Relaxed surfaces of PtPb (P63/mmc)

Miller indices refer to the conventional cell with roughly a = 4.3 Å, c = 5.5 Å. A slab's termination, or an adsorbate's site, needn't be the most stable one. Unless it was free, the lattice is the bulk crystal's, which may come from another functional.

A (11-20) slab with H added as an adsorbate (HPb8Pt8), relaxed in RPBE with the first 8 atoms held:
17
Lattice="5.5936 0 0 0 7.6796 0 0 0 21.0708" pbc="T T F"
Pb 4.195 2.423 5.762
Pb 1.398 5.257 5.762
Pt 0 0 6.333
Pt 2.797 0 6.333
Pt 0 3.84 7.862
Pt 2.797 3.84 7.862
Pb 1.398 1.329 8.358
Pb 4.195 6.351 8.358
Pb 4.196 2.488 10.254
Pb 1.399 5.103 10.262
Pt 0 7.631 10.69
Pt 2.796 7.632 10.689
Pt 0.049 3.735 12.383
Pt 2.749 3.731 12.379
Pb 1.398 1.248 12.848
Pb 4.193 6.255 12.791
H 4.195 3.278 13.254

A (11-20) slab with H added as an adsorbate (HPb8Pt8), relaxed in RPBE with the first 8 atoms held:
17
Lattice="5.5936 0 0 0 7.6796 0 0 0 21.0708" pbc="T T F"
Pb 4.195 2.423 5.762
Pb 1.398 5.257 5.762
Pt 0 0 6.333
Pt 2.797 0 6.333
Pt 0 3.84 7.862
Pt 2.797 3.84 7.862
Pb 1.398 1.329 8.358
Pb 4.195 6.351 8.358
Pb 4.198 2.54 10.261
Pb 1.396 5.139 10.261
Pt 2.797 0 10.638
Pt 0 0 10.728
Pt 2.797 3.84 12.321
Pt 0 3.84 12.41
Pb 1.43 1.37 12.816
Pb 4.164 6.309 12.816
H 0 3.84 13.998

A (11-20) slab with CO added as an adsorbate (COPb8Pt8), relaxed in RPBE with the first 8 atoms held:
18
Lattice="5.5936 0 0 0 7.6796 0 0 0 21.0708" pbc="T T F"
Pb 4.195 2.423 5.762
Pb 1.398 5.257 5.762
Pt 0 0 6.333
Pt 2.797 0 6.333
Pt 0 3.84 7.862
Pt 2.797 3.84 7.862
Pb 1.398 1.329 8.358
Pb 4.195 6.351 8.358
Pb 1.398 5.196 10.24
Pb 4.195 2.595 10.273
Pt 0.002 0.061 10.65
Pt 2.796 0.059 10.65
Pt 2.851 4.003 12.513
Pt 5.541 4 12.514
Pb 1.4 1.373 12.786
Pb 4.197 6.579 12.868
C 1.4 4.511 13.814
O 1.398 4.933 14.925

A (11-20) slab with CO added as an adsorbate (COPb8Pt8), relaxed in RPBE with the first 8 atoms held:
18
Lattice="5.5936 0 0 0 7.6796 0 0 0 21.0708" pbc="T T F"
Pb 4.195 2.423 5.762
Pb 1.398 5.257 5.762
Pt 0 0 6.333
Pt 2.797 0 6.333
Pt 0 3.84 7.862
Pt 2.797 3.84 7.862
Pb 1.398 1.329 8.358
Pb 4.195 6.351 8.358
Pb 4.261 2.591 10.298
Pb 1.316 5.084 10.317
Pt 2.811 7.666 10.582
Pt 0.015 0.02 10.702
Pt 2.815 3.851 12.325
Pt 0.026 3.828 12.669
Pb 1.54 1.295 12.775
Pb 4.136 6.382 12.774
C 5.468 3.713 14.544
O 5.369 3.667 15.701
